Relaxed crystal structures

YCoH4 (Cmcm), relaxed in PBEsol:
{"group": "Cmcm", "cell": {"a": 3.541, "b": 11.382, "c": 4.679}, "sites": [["Y", "4c", 0, 0.1318, 0.25], ["Co", "4c", 0, 0.4023, 0.25], ["H", "4c", 0, 0.908, 0.25], ["H", "4b", 0, 0.5, 0], ["H", "8f", 0, 0.3063, 0.4975]]}
